Relaxed surfaces of KIBe6Br12 (R-3)

Miller indices refer to the conventional cell with roughly a = 16.5 Å, c = 7.1 Å. A slab's termination, or an adsorbate's site, needn't be the most stable one. Unless it was free, the lattice is the bulk crystal's, which may come from another functional.

A (4-3-11) slab (36 Be, 72 Br, 6 I and 6 K atoms), relaxed in r2SCAN+rVV10 with the first 58 atoms held:
120
Lattice="15.2646 0 0 1.5413 21.2318 0 0 0 25.9518" pbc="T T F"
Br 4.342 7.929 10.833
Br 5.112 18.545 10.833
Be 2.198 7.528 10.853
Be 2.969 18.144 10.853
Br 8.178 6.16 11.003
Br 8.949 16.776 11.003
Br 8.23 2.62 11.133
Br 9.001 13.236 11.133
I 2.801 1.408 11.244
I 3.572 12.024 11.244
Br 12.637 0.196 11.355
Br 13.407 10.811 11.355
Br 13.459 7.271 11.484
Br 14.23 17.887 11.484
Be 4.174 5.903 11.635
Be 4.945 16.519 11.635
Br 2.031 5.502 11.655
Br 2.802 16.118 11.655
Be 13.448 2.18 11.819
Be 14.218 12.796 11.819
Br 1.277 9.006 12.249
Br 2.048 19.622 12.249
Br 11.777 3.488 12.342
Br 6.957 10.344 12.293
Br 12.548 14.104 12.342
Br 7.727 20.959 12.293
Be 14.352 9.057 12.36
Be 15.123 19.673 12.36
K 5.602 2.815 12.976
K 6.373 13.431 12.976
Br 14.691 2.143 13.61
Be 12.887 7.189 13.592
Br 15.462 12.759 13.61
Be 13.657 17.805 13.592
Br 5.018 5.903 13.659
Br 10.697 7.241 13.703
Br 5.789 16.519 13.659
Br 11.468 17.857 13.703
Be 13.021 3.451 14.133
Be 13.791 14.067 14.133
Br 9.173 0.129 14.297
Be 7.8 10.343 14.317
Br 9.944 10.745 14.297
Be 8.571 20.959 14.317
Br 13.78 8.976 14.467
Br 14.551 19.592 14.467
Br 13.832 5.435 14.597
Br 14.603 16.051 14.597
I 8.403 4.223 14.708
I 9.174 14.839 14.708
Br 2.974 3.011 14.819
Br 3.745 13.627 14.819
Br 3.797 10.086 14.948
Br 4.567 20.702 14.948
Br 7.633 8.317 15.119
Be 9.776 8.719 15.098
Br 8.403 18.933 15.119
Be 10.547 19.335 15.098
I 14.271 1.906 6.526
Br 7.741 7.854 7.732
Br 9.755 18.351 7.721
Br 7.953 4.398 8.05
Br 8.795 14.995 8.07
Be 13.121 2.472 8.413
Br 11.917 12.614 8.374
Br 11.133 2.334 8.719
Br 10.97 6.465 8.653
Br 6.555 0.224 8.834
Be 8.22 9.517 8.809
Be 8.969 6.201 8.886
Br 1.317 7.675 8.933
Br 6.946 11.193 8.893
Br 2.078 18.262 8.938
K 0.792 0.207 8.98
Be 9.586 19.999 8.979
Be 9.96 16.527 9.058
Be 12.908 14.137 9.207
Br 12.153 16.167 9.165
K 1.185 10.797 9.355
Br 14.948 13.862 9.943
Br 14.47 3.01 10.073
Be 7.269 4.441 10.088
Be 8.036 14.992 10.125
Br 5.093 4.419 10.234
Br 9.772 9.79 10.189
Br 5.876 15.031 10.213
Br 10.807 20.391 10.602
Be 8.204 11.256 10.722
Be 7.559 0.61 10.804
Be 4.416 15.636 15.148
Be 3.77 4.991 15.23
Br 2.709 17.087 15.35
Br 6.099 1.215 15.739
Br 6.882 11.828 15.718
Be 3.939 1.255 15.827
Br 2.203 6.457 15.763
Be 4.706 11.805 15.864
Br 12.769 13.236 15.879
Br 12.291 2.385 16.009
K 10.79 5.45 16.596
Be 14.331 2.109 16.745
Br 15.086 0.08 16.786
Be 3.556 20.951 16.894
Br 10.658 8.571 17.019
K 11.182 16.04 16.972
Be 3.93 17.48 16.972
Br 11.438 19.216 17.014
Br 5.028 5.054 17.059
Be 3.755 6.73 17.143
Be 3.006 10.045 17.066
Br 5.419 16.023 17.117
Br 16.106 13.913 17.233
Br 1.004 9.781 17.298
Be 14.118 13.775 17.539
Br 15.322 3.633 17.578
Br 3.179 1.252 17.882
Br 4.022 11.848 17.901
Br 4.234 8.393 18.22
Br 3.761 19.127 18.231
I 12.968 14.341 19.426

A (4-3-11) slab with CO added as an adsorbate (36 Be, 72 Br, 1 C, 6 I, 6 K and 1 O atoms), relaxed in r2SCAN+rVV10 with the first 81 atoms held:
122
Lattice="15.2646 0 0 1.5413 21.2318 0 0 0 25.9518" pbc="T T F"
I 14.271 1.906 5.276
Br 7.741 7.854 6.482
Br 9.755 18.351 6.471
Br 7.953 4.398 6.8
Br 8.795 14.995 6.82
Br 11.917 12.614 7.124
Be 13.121 2.472 7.163
Br 10.97 6.465 7.403
Br 11.133 2.334 7.469
Br 6.555 0.224 7.584
Be 8.969 6.201 7.636
Be 8.22 9.517 7.559
Br 6.946 11.193 7.643
K 0.792 0.207 7.73
Br 1.317 7.675 7.683
Br 2.078 18.262 7.688
Be 9.586 19.999 7.729
Be 9.96 16.527 7.808
Br 12.153 16.167 7.915
Be 12.908 14.137 7.957
K 1.185 10.797 8.105
Br 14.948 13.862 8.693
Br 14.47 3.01 8.823
Be 7.269 4.441 8.838
Br 9.772 9.79 8.939
Be 8.036 14.992 8.875
Br 5.093 4.419 8.984
Br 5.876 15.031 8.963
Br 10.807 20.391 9.352
Be 8.204 11.256 9.472
Be 7.559 0.61 9.554
Be 2.198 7.528 9.603
Br 4.342 7.929 9.583
Be 2.969 18.144 9.603
Br 5.112 18.545 9.583
Br 8.178 6.16 9.753
Br 8.949 16.776 9.753
Br 8.23 2.62 9.883
Br 9.001 13.236 9.883
I 2.801 1.408 9.994
I 3.572 12.024 9.994
Br 12.637 0.196 10.105
Br 13.407 10.811 10.105
Br 13.459 7.271 10.234
Br 14.23 17.887 10.234
Br 2.031 5.502 10.405
Be 4.174 5.903 10.385
Br 2.802 16.118 10.405
Be 4.945 16.519 10.385
Be 13.448 2.18 10.569
Be 14.218 12.796 10.569
Br 1.277 9.006 10.999
Br 6.957 10.344 11.043
Br 2.048 19.622 10.999
Br 7.727 20.959 11.043
Br 11.777 3.488 11.092
Be 14.352 9.057 11.11
Br 12.548 14.104 11.092
Be 15.123 19.673 11.11
K 5.602 2.815 11.726
K 6.373 13.431 11.726
Be 12.887 7.189 12.342
Be 13.657 17.805 12.342
Br 14.691 2.143 12.36
Br 5.018 5.903 12.409
Br 15.462 12.759 12.36
Br 5.789 16.519 12.409
Br 10.697 7.241 12.453
Br 11.468 17.857 12.453
Be 13.021 3.451 12.883
Be 13.791 14.067 12.883
Br 9.173 0.129 13.047
Br 9.944 10.745 13.047
Be 7.8 10.343 13.067
Be 8.571 20.959 13.067
Br 13.78 8.976 13.217
Br 14.551 19.592 13.217
Br 13.832 5.435 13.347
Br 14.603 16.051 13.347
I 8.403 4.223 13.458
I 9.174 14.839 13.458
Br 2.871 3.133 13.47
Br 3.736 13.807 13.648
Br 3.45 10.343 13.812
Br 4.136 20.874 13.81
Br 7.694 8.343 13.881
Be 9.907 8.718 13.938
Br 8.463 18.973 13.92
Be 10.703 19.332 13.939
Be 3.694 5.095 13.982
Be 4.423 15.801 13.955
Br 2.71 17.25 14.136
Br 2.182 6.624 14.367
Br 6.79 11.807 14.447
Br 5.903 1.175 14.46
Be 3.72 1.379 14.55
Br 12.72 13.235 14.601
Br 12.21 2.433 14.744
Be 4.6 11.937 14.671
K 10.758 5.449 15.35
Be 14.181 2.215 15.626
K 11.166 16.04 15.719
Br 14.855 0.185 15.841
Br 10.798 8.577 15.825
Be 3.913 17.681 15.768
Br 11.61 19.213 15.814
Be 3.335 21.123 15.812
Br 4.755 4.996 15.9
Br 5.437 16.255 15.902
Be 3.252 10.001 16.017
Br 16.067 13.634 15.973
Be 3.493 6.797 16.102
Be 14.076 13.699 16.267
Br 15.163 3.775 16.41
Br 4.801 8.438 16.486
Br 3.027 1.455 16.649
Br 1.399 9.379 16.73
Br 4.105 11.919 16.771
Br 3.664 19.269 17.093
C 2.39 6.599 17.524
I 12.975 14.37 18.149
O 1.771 6.328 18.421

A (4-3-11) slab (36 Be, 72 Br, 6 I and 6 K atoms), relaxed in r2SCAN+rVV10 with the first 81 atoms held:
120
Lattice="15.2646 0 0 1.5413 21.2318 0 0 0 25.9518" pbc="T T F"
I 14.271 1.906 5.276
Br 7.741 7.854 6.482
Br 9.755 18.351 6.471
Br 7.953 4.398 6.8
Br 8.795 14.995 6.82
Br 11.917 12.614 7.124
Be 13.121 2.472 7.163
Br 10.97 6.465 7.403
Br 11.133 2.334 7.469
Br 6.555 0.224 7.584
Be 8.969 6.201 7.636
Be 8.22 9.517 7.559
Br 6.946 11.193 7.643
K 0.792 0.207 7.73
Br 1.317 7.675 7.683
Br 2.078 18.262 7.688
Be 9.586 19.999 7.729
Be 9.96 16.527 7.808
Br 12.153 16.167 7.915
Be 12.908 14.137 7.957
K 1.185 10.797 8.105
Br 14.948 13.862 8.693
Br 14.47 3.01 8.823
Be 7.269 4.441 8.838
Br 9.772 9.79 8.939
Be 8.036 14.992 8.875
Br 5.093 4.419 8.984
Br 5.876 15.031 8.963
Br 10.807 20.391 9.352
Be 8.204 11.256 9.472
Be 7.559 0.61 9.554
Be 2.198 7.528 9.603
Br 4.342 7.929 9.583
Be 2.969 18.144 9.603
Br 5.112 18.545 9.583
Br 8.178 6.16 9.753
Br 8.949 16.776 9.753
Br 8.23 2.62 9.883
Br 9.001 13.236 9.883
I 2.801 1.408 9.994
I 3.572 12.024 9.994
Br 12.637 0.196 10.105
Br 13.407 10.811 10.105
Br 13.459 7.271 10.234
Br 14.23 17.887 10.234
Br 2.031 5.502 10.405
Be 4.174 5.903 10.385
Br 2.802 16.118 10.405
Be 4.945 16.519 10.385
Be 13.448 2.18 10.569
Be 14.218 12.796 10.569
Br 1.277 9.006 10.999
Br 6.957 10.344 11.043
Br 2.048 19.622 10.999
Br 7.727 20.959 11.043
Br 11.777 3.488 11.092
Be 14.352 9.057 11.11
Br 12.548 14.104 11.092
Be 15.123 19.673 11.11
K 5.602 2.815 11.726
K 6.373 13.431 11.726
Be 12.887 7.189 12.342
Be 13.657 17.805 12.342
Br 14.691 2.143 12.36
Br 5.018 5.903 12.409
Br 15.462 12.759 12.36
Br 5.789 16.519 12.409
Br 10.697 7.241 12.453
Br 11.468 17.857 12.453
Be 13.021 3.451 12.883
Be 13.791 14.067 12.883
Br 9.173 0.129 13.047
Br 9.944 10.745 13.047
Be 7.8 10.343 13.067
Be 8.571 20.959 13.067
Br 13.78 8.976 13.217
Br 14.551 19.592 13.217
Br 13.832 5.435 13.347
Br 14.603 16.051 13.347
I 8.403 4.223 13.458
I 9.174 14.839 13.458
Br 2.896 3.133 13.528
Br 3.749 13.752 13.607
Br 3.628 10.211 13.816
Br 4.15 20.869 13.808
Br 7.678 8.352 13.899
Be 9.907 8.718 13.942
Be 4.413 15.753 13.935
Br 8.458 18.973 13.914
Be 10.7 19.325 13.938
Be 3.734 5.077 13.984
Br 2.704 17.208 14.114
Br 5.919 1.176 14.471
Br 2.197 6.584 14.509
Br 6.834 11.83 14.465
Be 3.742 1.344 14.586
Br 12.764 13.228 14.621
Br 12.208 2.417 14.733
Be 4.654 11.894 14.67
K 10.782 5.444 15.351
Be 14.183 2.187 15.612
Br 14.858 0.154 15.833
Br 4.977 5.123 15.823
Br 10.791 8.572 15.827
K 11.165 16.004 15.753
Be 3.893 17.624 15.756
Br 11.598 19.195 15.816
Be 3.335 21.09 15.812
Be 3.74 6.829 15.906
Br 5.41 16.191 15.897
Be 2.945 10.159 15.953
Br 16.081 13.95 15.996
Br 0.959 9.865 16.278
Be 14.099 13.746 16.297
Br 15.175 3.742 16.381
Br 3.038 1.409 16.673
Br 4.022 11.958 16.728
Br 4.229 8.472 17.013
Br 3.66 19.224 17.073
I 12.922 14.242 18.188
